Relaxed structures from a DFT study of an adlayer of EtCp on Co/Si-terminated CoSi(100)

They can include metastable forms and reference structures, such as a clean host or a free molecule. Learned potentials proposed many of the starting structures, and made any amorphous part.

A slab (C28Co64H36Si64), relaxed in rev-vdW-DF2 with the first 64 atoms held:
192
Lattice="12.4992 0 0 0 12.4992 0 0 0 27.5" pbc="T T F"
Co 0 2.219 6
Co 6.25 2.219 6
Co 3.125 5.344 6
Co 9.374 5.344 6
Co 0 8.469 6
Co 6.25 8.469 6
Co 3.125 11.594 6
Co 9.374 11.594 6
Si 0.983 0 6.055
Si 7.232 0 6.055
Si 4.107 3.125 6.055
Si 10.357 3.125 6.055
Si 0.983 6.25 6.055
Si 7.232 6.25 6.055
Si 4.107 9.374 6.055
Si 10.357 9.374 6.055
Si 4.687 0.58 6.874
Si 10.937 0.58 6.874
Co 2.468 1.562 6.929
Co 8.718 1.562 6.929
Si 1.562 3.704 6.874
Si 7.812 3.704 6.874
Co 5.593 4.687 6.929
Co 11.842 4.687 6.929
Si 4.687 6.829 6.874
Si 10.937 6.829 6.874
Co 2.468 7.812 6.929
Co 8.718 7.812 6.929
Si 1.562 9.954 6.874
Si 7.812 9.954 6.874
Co 5.593 10.937 6.929
Co 11.842 10.937 6.929
Co 4.687 2.468 8.21
Co 10.937 2.468 8.21
Co 1.562 5.593 8.21
Co 7.812 5.593 8.21
Co 4.687 8.718 8.21
Co 10.937 8.718 8.21
Co 1.562 11.842 8.21
Co 7.812 11.842 8.21
Si 0.58 1.562 8.264
Si 6.829 1.562 8.264
Si 3.704 4.687 8.264
Si 9.954 4.687 8.264
Si 0.58 7.812 8.264
Si 6.829 7.812 8.264
Si 3.704 10.937 8.264
Si 9.954 10.937 8.264
Co 5.344 0 9.138
Co 11.594 0 9.138
Si 3.125 0.983 9.084
Si 9.374 0.983 9.084
Co 2.219 3.125 9.138
Co 8.469 3.125 9.138
Si 0 4.107 9.084
Si 6.25 4.107 9.084
Co 5.344 6.25 9.138
Co 11.594 6.25 9.138
Si 3.125 7.232 9.084
Si 9.374 7.232 9.084
Co 2.219 9.374 9.138
Co 8.469 9.374 9.138
Si 0 10.357 9.084
Si 6.25 10.357 9.084
Co 0.015 2.217 10.417
Co 6.262 2.219 10.418
Co 3.147 5.356 10.421
Co 9.396 5.358 10.421
Co 0.013 8.468 10.418
Co 6.264 8.467 10.417
Co 3.147 11.608 10.421
Co 9.397 11.606 10.421
Si 0.99 0.005 10.48
Si 7.238 0.005 10.479
Si 4.104 3.113 10.502
Si 10.354 3.112 10.499
Si 0.988 6.255 10.479
Si 7.239 6.255 10.48
Si 4.105 9.362 10.499
Si 10.354 9.362 10.502
Si 4.701 0.557 11.309
Si 10.952 0.555 11.309
Si 1.589 3.682 11.318
Si 7.839 3.684 11.316
Co 5.599 4.653 11.306
Co 11.847 4.653 11.301
Si 4.702 6.805 11.309
Si 10.951 6.807 11.309
Si 1.59 9.934 11.316
Si 7.838 9.932 11.318
Co 5.598 10.903 11.301
Co 11.849 10.903 11.306
Co 2.48 1.545 11.37
Co 8.728 1.544 11.364
Co 2.478 7.793 11.365
Co 8.73 7.795 11.37
Co 4.713 2.443 12.618
Co 10.964 2.442 12.613
Co 1.604 5.598 12.556
Co 7.859 5.602 12.559
Co 4.715 8.692 12.613
Co 10.963 8.693 12.618
Co 7.854 11.848 12.555
Co 1.61 11.851 12.559
Si 0.602 1.534 12.816
Si 6.851 1.538 12.819
Si 0.602 7.787 12.819
Si 6.852 7.784 12.816
Si 3.72 4.663 12.864
Si 9.973 4.668 12.857
Si 3.724 10.918 12.857
Si 9.97 10.913 12.863
Si 0.082 4.056 13.415
Si 6.343 4.054 13.415
Co 5.388 6.154 13.407
Co 11.636 6.156 13.404
Si 0.094 10.303 13.415
Si 6.332 10.306 13.415
Co 5.386 12.406 13.404
Co 11.637 12.403 13.407
Co 2.21 3.07 13.521
Co 8.476 3.069 13.509
Co 2.227 9.319 13.509
Co 8.46 9.32 13.521
Si 9.458 0.848 13.58
Si 3.224 0.852 13.6
Si 3.209 7.098 13.581
Si 9.474 7.102 13.6
H 11.921 0.257 15.412
C 1.871 2.202 15.404
C 8.171 2.267 15.425
H 5.671 6.509 15.417
C 1.921 8.518 15.425
C 8.121 8.452 15.404
H 5.406 0.017 15.546
H 0.793 2.156 15.546
H 11.655 6.266 15.542
H 7.043 8.406 15.547
C 2.743 0.998 15.562
C 8.941 0.997 15.554
H 7.099 2.319 15.599
C 2.691 7.248 15.555
C 8.993 7.247 15.562
H 0.849 8.57 15.598
C 2.672 3.337 15.685
C 9.078 3.319 15.7
C 2.827 9.57 15.7
C 8.923 9.587 15.685
H 2.291 0.06 15.901
H 8.431 0.078 15.859
H 2.28 4.334 15.881
H 8.787 4.354 15.865
H 2.182 6.329 15.861
H 8.541 6.309 15.901
H 2.535 10.605 15.864
H 8.531 10.583 15.881
C 10.23 1.364 16.134
C 10.333 2.74 16.13
C 3.967 2.865 16.145
C 3.98 7.617 16.136
C 4.082 8.992 16.131
C 10.217 9.114 16.144
C 3.99 1.492 16.16
C 10.241 7.741 16.159
C 11.288 0.342 16.36
H 11.225 3.313 16.381
H 4.81 3.503 16.413
C 5.039 6.596 16.365
H 4.973 9.566 16.383
H 11.061 9.752 16.412
C 5.137 0.604 16.483
H 4.565 5.609 16.469
C 11.388 6.852 16.48
H 10.813 11.854 16.46
H 6.026 1.201 16.729
H 12.277 7.449 16.725
H 10.227 5.252 17.433
H 3.975 11.504 17.437
H 0.188 1.572 17.523
H 6.436 7.834 17.524
C 12.203 0.587 17.559
C 11.12 5.863 17.618
H 6.746 6.087 17.623
C 5.953 6.848 17.564
C 4.868 12.116 17.623
H 0.495 12.324 17.614
H 11.975 5.185 17.761
H 5.723 11.438 17.768
H 11.616 0.537 18.488
H 5.366 6.801 18.493
H 4.708 0.167 18.562
H 10.961 6.412 18.559

A slab (C28Co64H36Si64), relaxed in rev-vdW-DF2 with the first 64 atoms held:
192
Lattice="12.4992 0 0 0 12.4992 0 0 0 27.5" pbc="T T F"
Co 0 2.219 6
Co 6.25 2.219 6
Co 3.125 5.344 6
Co 9.374 5.344 6
Co 0 8.469 6
Co 6.25 8.469 6
Co 3.125 11.594 6
Co 9.374 11.594 6
Si 0.983 0 6.055
Si 7.232 0 6.055
Si 4.107 3.125 6.055
Si 10.357 3.125 6.055
Si 0.983 6.25 6.055
Si 7.232 6.25 6.055
Si 4.107 9.374 6.055
Si 10.357 9.374 6.055
Si 4.687 0.58 6.874
Si 10.937 0.58 6.874
Co 2.468 1.562 6.929
Co 8.718 1.562 6.929
Si 1.562 3.704 6.874
Si 7.812 3.704 6.874
Co 5.593 4.687 6.929
Co 11.842 4.687 6.929
Si 4.687 6.829 6.874
Si 10.937 6.829 6.874
Co 2.468 7.812 6.929
Co 8.718 7.812 6.929
Si 1.562 9.954 6.874
Si 7.812 9.954 6.874
Co 5.593 10.937 6.929
Co 11.842 10.937 6.929
Co 4.687 2.468 8.21
Co 10.937 2.468 8.21
Co 1.562 5.593 8.21
Co 7.812 5.593 8.21
Co 4.687 8.718 8.21
Co 10.937 8.718 8.21
Co 1.562 11.842 8.21
Co 7.812 11.842 8.21
Si 0.58 1.562 8.264
Si 6.829 1.562 8.264
Si 3.704 4.687 8.264
Si 9.954 4.687 8.264
Si 0.58 7.812 8.264
Si 6.829 7.812 8.264
Si 3.704 10.937 8.264
Si 9.954 10.937 8.264
Co 5.344 0 9.138
Co 11.594 0 9.138
Si 3.125 0.983 9.084
Si 9.374 0.983 9.084
Co 2.219 3.125 9.138
Co 8.469 3.125 9.138
Si 0 4.107 9.084
Si 6.25 4.107 9.084
Co 5.344 6.25 9.138
Co 11.594 6.25 9.138
Si 3.125 7.232 9.084
Si 9.374 7.232 9.084
Co 2.219 9.374 9.138
Co 8.469 9.374 9.138
Si 0 10.357 9.084
Si 6.25 10.357 9.084
Co 0.011 2.227 10.42
Co 6.261 2.227 10.42
Co 3.147 5.347 10.415
Co 9.396 5.347 10.415
Co 0.011 8.476 10.42
Co 6.261 8.476 10.42
Co 3.147 11.597 10.415
Co 9.396 11.597 10.415
Si 0.984 0.006 10.486
Si 7.234 0.006 10.486
Si 4.108 3.114 10.496
Si 10.358 3.114 10.496
Si 0.984 6.256 10.486
Si 7.234 6.256 10.486
Si 4.108 9.364 10.496
Si 10.358 9.364 10.496
Si 4.701 0.554 11.345
Si 10.95 0.554 11.345
Co 2.474 1.526 11.318
Co 8.723 1.526 11.317
Si 1.576 3.692 11.286
Si 7.825 3.692 11.286
Co 5.603 4.678 11.33
Co 11.852 4.678 11.33
Si 4.701 6.803 11.345
Si 10.95 6.803 11.345
Co 2.474 7.775 11.318
Co 8.724 7.775 11.318
Si 1.575 9.942 11.286
Si 7.825 9.942 11.286
Co 5.602 10.928 11.331
Co 11.852 10.928 11.331
Co 4.7 2.442 12.596
Co 10.95 2.442 12.596
Co 1.629 5.611 12.581
Co 7.879 5.611 12.581
Co 4.701 8.691 12.597
Co 10.95 8.691 12.597
Co 1.629 11.86 12.58
Co 7.879 11.86 12.581
Si 3.74 4.674 12.829
Si 9.99 4.674 12.829
Si 3.74 10.923 12.829
Si 9.99 10.923 12.829
Si 0.598 1.528 12.865
Si 6.848 1.528 12.865
Si 0.598 7.777 12.866
Si 6.848 7.777 12.866
Co 2.21 3.092 13.367
Co 8.459 3.092 13.367
Si 0.111 4.009 13.432
Si 6.361 4.009 13.432
Co 2.21 9.342 13.367
Co 8.46 9.342 13.367
Si 0.111 10.259 13.433
Si 6.361 10.259 13.433
Co 5.418 6.111 13.531
Co 11.668 6.111 13.531
Co 5.418 12.362 13.531
Co 11.667 12.362 13.531
Si 3.16 0.942 13.593
Si 9.41 0.942 13.593
Si 3.161 7.192 13.594
Si 9.41 7.192 13.594
C 4.547 5.888 15.403
C 10.797 5.888 15.403
C 4.548 12.142 15.404
C 10.798 12.142 15.404
C 3.335 0.51 15.568
C 5.678 0.469 15.64
C 9.585 0.511 15.568
C 11.928 0.469 15.639
H 4.511 4.819 15.597
H 10.76 4.819 15.596
C 5.681 6.708 15.639
C 11.932 6.707 15.639
C 3.338 6.761 15.569
C 9.588 6.761 15.569
H 4.517 11.074 15.6
H 10.766 11.074 15.6
H 2.269 3.164 15.716
H 8.521 3.166 15.716
H 2.287 9.421 15.72
H 8.54 9.424 15.721
H 0.433 0.092 15.826
H 6.682 0.093 15.826
H 0.434 6.324 15.826
H 6.683 6.326 15.827
H 2.413 0.053 15.943
H 8.663 0.054 15.944
H 2.415 6.308 15.946
H 8.665 6.309 15.946
C 3.83 1.766 16.148
C 5.201 1.763 16.097
C 10.08 1.766 16.148
C 11.452 1.763 16.097
C 3.84 8.014 16.15
C 5.211 8.004 16.099
C 11.462 8.003 16.099
C 10.09 8.014 16.15
H 5.84 2.607 16.357
H 12.091 2.607 16.357
H 5.854 8.845 16.36
H 12.105 8.843 16.361
C 2.923 2.869 16.58
C 9.175 2.87 16.58
C 2.939 9.121 16.583
C 9.191 9.121 16.584
H 3.509 3.761 16.843
H 9.761 3.761 16.843
H 3.531 10.009 16.848
H 9.784 10.008 16.851
H 1.432 1.595 17.567
H 7.682 1.597 17.567
H 1.442 7.853 17.569
H 7.691 7.854 17.567
C 2.04 2.486 17.775
C 8.29 2.488 17.774
C 2.053 8.742 17.777
C 8.304 8.742 17.777
H 1.356 3.308 18.038
H 7.608 3.31 18.037
H 1.373 9.566 18.04
H 7.625 9.566 18.041
H 2.666 2.269 18.653
H 8.916 2.27 18.653
H 2.678 8.522 18.656
H 8.927 8.52 18.656

A slab (C28Co64H36Si64), relaxed in rev-vdW-DF2 with the first 64 atoms held:
192
Lattice="12.4992 0 0 0 12.4992 0 0 0 27.5" pbc="T T F"
Co 0 2.219 6
Co 6.25 2.219 6
Co 3.125 5.344 6
Co 9.374 5.344 6
Co 0 8.469 6
Co 6.25 8.469 6
Co 3.125 11.594 6
Co 9.374 11.594 6
Si 0.983 0 6.055
Si 7.232 0 6.055
Si 4.107 3.125 6.055
Si 10.357 3.125 6.055
Si 0.983 6.25 6.055
Si 7.232 6.25 6.055
Si 4.107 9.374 6.055
Si 10.357 9.374 6.055
Si 4.687 0.58 6.874
Si 10.937 0.58 6.874
Co 2.468 1.562 6.929
Co 8.718 1.562 6.929
Si 1.562 3.704 6.874
Si 7.812 3.704 6.874
Co 5.593 4.687 6.929
Co 11.842 4.687 6.929
Si 4.687 6.829 6.874
Si 10.937 6.829 6.874
Co 2.468 7.812 6.929
Co 8.718 7.812 6.929
Si 1.562 9.954 6.874
Si 7.812 9.954 6.874
Co 5.593 10.937 6.929
Co 11.842 10.937 6.929
Co 4.687 2.468 8.21
Co 10.937 2.468 8.21
Co 1.562 5.593 8.21
Co 7.812 5.593 8.21
Co 4.687 8.718 8.21
Co 10.937 8.718 8.21
Co 1.562 11.842 8.21
Co 7.812 11.842 8.21
Si 0.58 1.562 8.264
Si 6.829 1.562 8.264
Si 3.704 4.687 8.264
Si 9.954 4.687 8.264
Si 0.58 7.812 8.264
Si 6.829 7.812 8.264
Si 3.704 10.937 8.264
Si 9.954 10.937 8.264
Co 5.344 0 9.138
Co 11.594 0 9.138
Si 3.125 0.983 9.084
Si 9.374 0.983 9.084
Co 2.219 3.125 9.138
Co 8.469 3.125 9.138
Si 0 4.107 9.084
Si 6.25 4.107 9.084
Co 5.344 6.25 9.138
Co 11.594 6.25 9.138
Si 3.125 7.232 9.084
Si 9.374 7.232 9.084
Co 2.219 9.374 9.138
Co 8.469 9.374 9.138
Si 0 10.357 9.084
Si 6.25 10.357 9.084
Co 0.012 2.226 10.421
Co 6.261 2.226 10.421
Co 3.146 5.347 10.415
Co 9.396 5.347 10.414
Co 0.011 8.476 10.42
Co 6.26 8.476 10.42
Co 3.146 11.597 10.415
Co 9.396 11.597 10.414
Si 0.984 0.006 10.488
Si 7.233 0.006 10.486
Si 4.108 3.113 10.497
Si 10.358 3.113 10.496
Si 0.984 6.255 10.486
Si 7.233 6.255 10.485
Si 4.107 9.363 10.496
Si 10.358 9.363 10.497
Si 4.701 0.552 11.348
Si 10.952 0.553 11.345
Co 2.475 1.525 11.319
Co 8.723 1.525 11.317
Si 1.576 3.691 11.286
Si 7.824 3.692 11.285
Co 5.602 4.678 11.331
Co 11.853 4.676 11.33
Si 4.7 6.803 11.345
Si 10.952 6.802 11.345
Co 2.473 7.775 11.318
Co 8.724 7.775 11.316
Si 1.574 9.942 11.287
Si 7.824 9.941 11.285
Co 5.602 10.927 11.33
Co 11.853 10.928 11.331
Co 4.702 2.441 12.599
Co 10.951 2.44 12.596
Co 1.628 5.61 12.581
Co 7.877 5.611 12.578
Co 4.7 8.691 12.596
Co 10.95 8.69 12.598
Co 1.629 11.861 12.583
Co 7.878 11.858 12.578
Si 3.74 4.674 12.828
Si 9.989 4.675 12.821
Si 3.739 10.924 12.828
Si 9.991 10.921 12.827
Si 0.599 1.526 12.871
Si 6.847 1.526 12.871
Si 0.597 7.775 12.869
Si 6.847 7.776 12.865
Co 2.212 3.093 13.368
Co 8.462 3.095 13.363
Si 0.112 4.005 13.434
Si 6.361 4.009 13.433
Co 2.209 9.342 13.366
Co 8.46 9.341 13.365
Si 0.11 10.259 13.435
Si 6.361 10.254 13.432
Co 5.417 6.111 13.531
Co 11.667 6.104 13.532
Co 5.42 12.354 13.536
Co 11.664 12.361 13.534
Si 3.163 0.946 13.598
Si 9.407 0.938 13.583
Si 3.159 7.192 13.594
Si 9.408 7.192 13.591
C 4.542 5.888 15.402
C 10.772 5.859 15.389
C 4.528 12.114 15.398
C 10.784 12.131 15.402
C 3.336 0.509 15.569
C 9.565 0.488 15.558
H 8.934 3.503 15.622
H 4.507 4.818 15.594
H 10.717 4.789 15.575
C 5.673 6.711 15.642
C 9.573 6.746 15.559
C 11.916 6.663 15.642
C 3.33 6.756 15.568
H 4.467 11.043 15.573
H 10.758 11.061 15.593
C 5.678 0.405 15.657
C 11.901 0.466 15.663
H 2.364 3.204 15.726
H 2.259 9.406 15.747
H 8.551 9.414 15.735
H 0.411 6.265 15.838
H 6.675 6.331 15.83
H 8.636 0.034 15.918
H 0.41 0.099 15.851
H 2.404 0.07 15.942
H 2.405 6.301 15.938
H 8.643 6.302 15.93
H 6.668 12.496 15.851
C 5.232 1.702 16.135
C 11.41 1.752 16.125
C 5.198 8.003 16.105
C 11.458 7.96 16.113
C 3.86 1.744 16.17
C 10.035 1.741 16.152
C 3.826 8.008 16.156
C 10.087 7.987 16.156
H 5.89 2.525 16.419
H 12.046 2.592 16.402
H 5.838 8.844 16.373
H 12.11 8.79 16.385
C 9.087 2.839 16.515
C 2.982 2.869 16.602
C 2.92 9.106 16.602
C 9.198 9.099 16.597
H 8.096 2.397 16.707
H 3.594 3.733 16.899
H 3.507 9.997 16.869
H 9.798 9.979 16.871
H 1.421 1.631 17.523
H 10.508 4.113 17.603
H 1.444 7.816 17.592
H 7.687 7.836 17.567
C 9.508 3.674 17.727
C 2.05 2.499 17.763
C 2.048 8.71 17.802
C 8.306 8.717 17.786
H 8.802 4.5 17.9
H 1.384 3.34 18.015
H 1.362 9.526 18.076
H 7.632 9.545 18.055
H 9.53 3.046 18.629
H 2.638 2.251 18.658
H 2.682 8.491 18.673
H 8.926 8.484 18.664

A slab (C35Co64H45Si64), relaxed in rev-vdW-DF2 with the first 64 atoms held:
208
Lattice="12.4992 0 0 0 12.4992 0 0 0 27.5" pbc="T T F"
Co 0 2.219 6
Co 6.25 2.219 6
Co 3.125 5.344 6
Co 9.374 5.344 6
Co 0 8.469 6
Co 6.25 8.469 6
Co 3.125 11.594 6
Co 9.374 11.594 6
Si 0.983 0 6.055
Si 7.232 0 6.055
Si 4.107 3.125 6.055
Si 10.357 3.125 6.055
Si 0.983 6.25 6.055
Si 7.232 6.25 6.055
Si 4.107 9.374 6.055
Si 10.357 9.374 6.055
Si 4.687 0.58 6.874
Si 10.937 0.58 6.874
Co 2.468 1.562 6.929
Co 8.718 1.562 6.929
Si 1.562 3.704 6.874
Si 7.812 3.704 6.874
Co 5.593 4.687 6.929
Co 11.842 4.687 6.929
Si 4.687 6.829 6.874
Si 10.937 6.829 6.874
Co 2.468 7.812 6.929
Co 8.718 7.812 6.929
Si 1.562 9.954 6.874
Si 7.812 9.954 6.874
Co 5.593 10.937 6.929
Co 11.842 10.937 6.929
Co 4.687 2.468 8.21
Co 10.937 2.468 8.21
Co 1.562 5.593 8.21
Co 7.812 5.593 8.21
Co 4.687 8.718 8.21
Co 10.937 8.718 8.21
Co 1.562 11.842 8.21
Co 7.812 11.842 8.21
Si 0.58 1.562 8.264
Si 6.829 1.562 8.264
Si 3.704 4.687 8.264
Si 9.954 4.687 8.264
Si 0.58 7.812 8.264
Si 6.829 7.812 8.264
Si 3.704 10.937 8.264
Si 9.954 10.937 8.264
Co 5.344 0 9.138
Co 11.594 0 9.138
Si 3.125 0.983 9.084
Si 9.374 0.983 9.084
Co 2.219 3.125 9.138
Co 8.469 3.125 9.138
Si 0 4.107 9.084
Si 6.25 4.107 9.084
Co 5.344 6.25 9.138
Co 11.594 6.25 9.138
Si 3.125 7.232 9.084
Si 9.374 7.232 9.084
Co 2.219 9.374 9.138
Co 8.469 9.374 9.138
Si 0 10.357 9.084
Si 6.25 10.357 9.084
Co 0.023 2.225 10.426
Co 6.256 2.229 10.433
Co 3.139 5.343 10.415
Co 9.387 5.334 10.413
Co 0.018 8.475 10.422
Co 6.261 8.472 10.416
Co 3.146 11.605 10.422
Co 9.399 11.601 10.414
Si 0.991 0.011 10.493
Si 7.23 0.01 10.488
Si 4.11 3.109 10.521
Si 10.359 3.104 10.5
Si 0.983 6.239 10.488
Si 7.227 6.236 10.483
Si 4.111 9.381 10.469
Si 10.37 9.373 10.478
Co 2.484 1.525 11.347
Co 8.725 1.516 11.332
Si 1.574 3.684 11.298
Si 7.808 3.677 11.303
Si 4.706 6.814 11.308
Si 10.958 6.814 11.312
Co 2.461 7.814 11.302
Co 8.735 7.777 11.274
Si 1.588 9.945 11.319
Si 7.834 9.937 11.276
Co 5.606 10.925 11.314
Co 11.865 10.93 11.322
Si 10.96 0.544 11.351
Si 4.702 0.552 11.371
Co 5.6 4.663 11.383
Co 11.855 4.655 11.356
Co 4.726 2.443 12.637
Co 10.967 2.415 12.588
Co 1.598 5.602 12.601
Co 7.84 5.601 12.582
Co 4.707 8.745 12.569
Co 10.989 8.757 12.595
Co 7.877 11.839 12.572
Co 1.626 11.856 12.597
Si 3.739 4.653 12.825
Si 9.967 4.664 12.771
Si 0.589 7.761 12.815
Si 6.839 7.77 12.806
Si 3.702 10.899 12.815
Si 9.982 10.925 12.8
Si 0.594 1.536 12.911
Si 6.837 1.532 12.9
Co 2.223 3.094 13.378
Co 8.504 3.073 13.356
Si 3.194 7.168 13.39
Si 9.461 7.186 13.39
Co 8.475 9.287 13.378
Si 6.384 10.226 13.398
Si 0.135 10.278 13.444
Co 5.308 6.221 13.505
Co 11.573 6.184 13.488
Co 5.427 12.283 13.547
Si 9.42 0.944 13.621
Si 0.117 4.036 13.552
Co 2.196 9.228 13.596
Co 11.65 12.327 13.57
Si 3.2 0.988 13.677
Si 6.421 4.049 13.661
H 4.042 10.851 15.328
C 4.374 11.886 15.294
C 10.605 11.889 15.32
H 11.216 3.416 15.429
C 5.096 5.325 15.419
H 10.439 10.811 15.391
C 11.889 4.277 15.471
H 4.07 4.974 15.525
H 1.645 7.903 15.522
C 9.47 0.348 15.557
C 3.388 0.479 15.615
C 11.328 5.635 15.586
H 10.253 5.807 15.613
C 5.525 6.66 15.605
H 7.993 8.393 15.558
C 11.798 0.053 15.73
C 6.269 4.433 15.66
C 1.814 8.977 15.686
C 5.663 12.327 15.693
H 4.862 7.505 15.769
H 8.486 12.449 15.83
H 6.51 11.664 15.873
H 0.248 12.047 15.892
H 2.413 0.16 16.009
C 7.324 5.34 16.142
C 6.894 6.643 16.101
H 12.136 9.49 16.085
H 6.109 3.48 16.167
H 8.429 2.789 16.275
C 0.595 4.279 16.258
H 3.987 8.979 16.343
C 5.495 1.084 16.39
C 11.416 1.274 16.397
C 4.177 1.449 16.409
C 10.053 1.431 16.363
H 3.108 3.284 16.435
H 1.25 3.418 16.353
H 8.319 5.011 16.434
C 12.244 6.381 16.353
C 0.683 9.644 16.359
C 7.603 7.899 16.491
C 2.969 9.326 16.506
C 0.843 5.562 16.742
H 12.094 7.412 16.669
H 6.304 1.625 16.878
H 12.113 1.962 16.872
H 6.855 8.617 16.877
C 9.233 2.51 16.984
H 2.702 6.616 16.967
H 9.541 7.093 17.111
C 3.601 2.603 17.151
H 9.843 3.413 17.152
C 8.741 7.741 17.494
C 2.571 10.152 17.529
C 1.138 10.334 17.466
H 4.411 3.186 17.619
C 2.019 5.992 17.571
H 9.19 8.717 17.728
H 1.773 1.579 17.795
H 10.827 10.771 17.756
H 2.598 5.104 17.864
H 8.043 1.139 18.216
C 2.602 2.157 18.229
C 8.615 2.073 18.323
H 3.217 10.587 18.295
H 0.358 12.166 18.28
H 8.376 7.298 18.433
H 1.097 7.715 18.549
C 0.354 11.083 18.506
H 7.941 2.849 18.716
C 11.408 10.618 18.677
H 2.17 3.018 18.761
C 1.617 6.784 18.82
H 11.368 9.548 18.931
H 3.102 1.511 18.967
H 9.405 1.894 19.066
H 2.505 7.063 19.406
H 0.95 6.189 19.462
H 0.887 10.988 19.468
H 10.908 11.18 19.48

A slab (C35Co64H45Si64), relaxed in rev-vdW-DF2 with the first 64 atoms held:
208
Lattice="12.4992 0 0 0 12.4992 0 0 0 27.5" pbc="T T F"
Co 0 2.219 6
Co 6.25 2.219 6
Co 3.125 5.344 6
Co 9.374 5.344 6
Co 0 8.469 6
Co 6.25 8.469 6
Co 3.125 11.594 6
Co 9.374 11.594 6
Si 0.983 0 6.055
Si 7.232 0 6.055
Si 4.107 3.125 6.055
Si 10.357 3.125 6.055
Si 0.983 6.25 6.055
Si 7.232 6.25 6.055
Si 4.107 9.374 6.055
Si 10.357 9.374 6.055
Si 4.687 0.58 6.874
Si 10.937 0.58 6.874
Co 2.468 1.562 6.929
Co 8.718 1.562 6.929
Si 1.562 3.704 6.874
Si 7.812 3.704 6.874
Co 5.593 4.687 6.929
Co 11.842 4.687 6.929
Si 4.687 6.829 6.874
Si 10.937 6.829 6.874
Co 2.468 7.812 6.929
Co 8.718 7.812 6.929
Si 1.562 9.954 6.874
Si 7.812 9.954 6.874
Co 5.593 10.937 6.929
Co 11.842 10.937 6.929
Co 4.687 2.468 8.21
Co 10.937 2.468 8.21
Co 1.562 5.593 8.21
Co 7.812 5.593 8.21
Co 4.687 8.718 8.21
Co 10.937 8.718 8.21
Co 1.562 11.842 8.21
Co 7.812 11.842 8.21
Si 0.58 1.562 8.264
Si 6.829 1.562 8.264
Si 3.704 4.687 8.264
Si 9.954 4.687 8.264
Si 0.58 7.812 8.264
Si 6.829 7.812 8.264
Si 3.704 10.937 8.264
Si 9.954 10.937 8.264
Co 5.344 0 9.138
Co 11.594 0 9.138
Si 3.125 0.983 9.084
Si 9.374 0.983 9.084
Co 2.219 3.125 9.138
Co 8.469 3.125 9.138
Si 0 4.107 9.084
Si 6.25 4.107 9.084
Co 5.344 6.25 9.138
Co 11.594 6.25 9.138
Si 3.125 7.232 9.084
Si 9.374 7.232 9.084
Co 2.219 9.374 9.138
Co 8.469 9.374 9.138
Si 0 10.357 9.084
Si 6.25 10.357 9.084
Co 0.023 2.224 10.425
Co 6.257 2.23 10.433
Co 3.139 5.342 10.415
Co 9.386 5.335 10.413
Co 0.017 8.475 10.422
Co 6.26 8.472 10.416
Co 3.146 11.605 10.422
Co 9.399 11.601 10.415
Si 0.991 0.01 10.493
Si 7.23 0.011 10.488
Si 4.111 3.108 10.52
Si 10.358 3.104 10.499
Si 0.982 6.24 10.487
Si 7.227 6.236 10.483
Si 4.11 9.381 10.469
Si 10.369 9.373 10.479
Co 2.485 1.524 11.348
Co 8.724 1.517 11.331
Si 1.575 3.684 11.295
Si 7.808 3.678 11.304
Si 4.705 6.814 11.307
Si 10.956 6.814 11.313
Co 2.46 7.814 11.3
Co 8.734 7.777 11.276
Si 1.587 9.945 11.319
Si 7.833 9.937 11.276
Co 5.605 10.926 11.314
Co 11.865 10.93 11.323
Si 10.959 0.543 11.351
Si 4.702 0.553 11.371
Co 5.6 4.663 11.383
Co 11.854 4.654 11.356
Co 4.728 2.443 12.637
Co 10.966 2.413 12.586
Co 1.597 5.601 12.598
Co 7.838 5.603 12.584
Co 4.705 8.746 12.569
Co 10.988 8.758 12.597
Co 7.876 11.84 12.572
Co 1.626 11.855 12.598
Si 3.738 4.653 12.821
Si 9.965 4.667 12.769
Si 0.589 7.761 12.815
Si 6.837 7.769 12.805
Si 3.701 10.899 12.813
Si 9.982 10.926 12.802
Si 0.594 1.534 12.909
Si 6.838 1.533 12.903
Co 2.225 3.092 13.374
Co 8.505 3.077 13.357
Si 3.19 7.168 13.386
Si 9.459 7.188 13.396
Co 8.472 9.288 13.378
Si 6.382 10.228 13.396
Si 0.134 10.278 13.447
Si 0.119 4.032 13.542
Co 5.301 6.221 13.507
Co 11.572 6.185 13.488
Co 5.425 12.284 13.549
Si 9.417 0.945 13.617
Co 2.194 9.227 13.595
Co 11.65 12.325 13.576
Si 3.202 0.988 13.678
Si 6.423 4.051 13.665
H 4.028 10.848 15.319
C 4.365 11.882 15.292
C 10.592 11.883 15.314
H 11.246 3.368 15.419
C 5.078 5.309 15.417
H 10.414 10.808 15.384
C 9.464 0.353 15.549
C 11.906 4.239 15.455
H 4.058 4.941 15.513
H 1.649 7.882 15.521
H 7.89 8.438 15.545
C 3.382 0.476 15.618
C 11.326 5.588 15.582
H 10.249 5.749 15.602
C 5.482 6.652 15.605
C 11.786 0.032 15.743
C 6.265 4.435 15.662
C 1.806 8.958 15.682
C 5.654 12.312 15.702
H 4.802 7.482 15.774
H 8.477 12.461 15.824
H 6.497 11.644 15.879
H 0.23 12.015 15.909
H 2.404 0.159 16.004
H 9.034 3.239 16.029
C 7.301 5.362 16.144
C 6.852 6.658 16.1
H 12.123 9.447 16.081
H 6.122 3.479 16.17
C 0.614 4.254 16.241
H 1.277 3.398 16.33
H 3.98 8.989 16.337
C 5.487 1.061 16.412
C 11.41 1.248 16.423
C 4.172 1.434 16.426
C 10.049 1.421 16.372
H 8.302 5.059 16.442
C 12.231 6.342 16.352
C 0.668 9.611 16.356
H 3.124 3.282 16.47
C 7.547 7.922 16.484
C 2.958 9.321 16.502
C 0.842 5.534 16.737
H 12.069 7.37 16.672
H 6.295 1.592 16.915
H 12.113 1.917 16.915
C 9.242 2.561 16.89
H 6.801 8.618 16.913
H 2.69 6.607 16.977
H 9.533 7.163 16.992
H 8.248 2.186 17.192
C 3.601 2.584 17.18
C 8.731 7.771 17.433
C 2.549 10.141 17.526
C 1.115 10.304 17.464
C 2.008 5.975 17.574
H 4.415 3.151 17.662
H 9.159 8.753 17.678
H 10.802 10.739 17.737
H 1.758 1.568 17.793
H 10.826 3.797 17.771
H 2.595 5.092 17.868
C 9.868 3.335 18.049
C 2.587 2.136 18.242
H 3.191 10.583 18.291
H 0.331 12.125 18.299
H 9.196 4.136 18.393
H 8.424 7.286 18.372
H 1.066 7.687 18.55
C 0.324 11.039 18.508
C 11.376 10.573 18.661
H 2.157 2.996 18.777
C 1.589 6.759 18.823
H 10.054 2.662 18.9
H 11.333 9.499 18.898
H 3.073 1.479 18.979
H 2.469 7.041 19.418
H 0.919 6.156 19.456
H 0.848 10.928 19.473
H 10.869 11.123 19.467
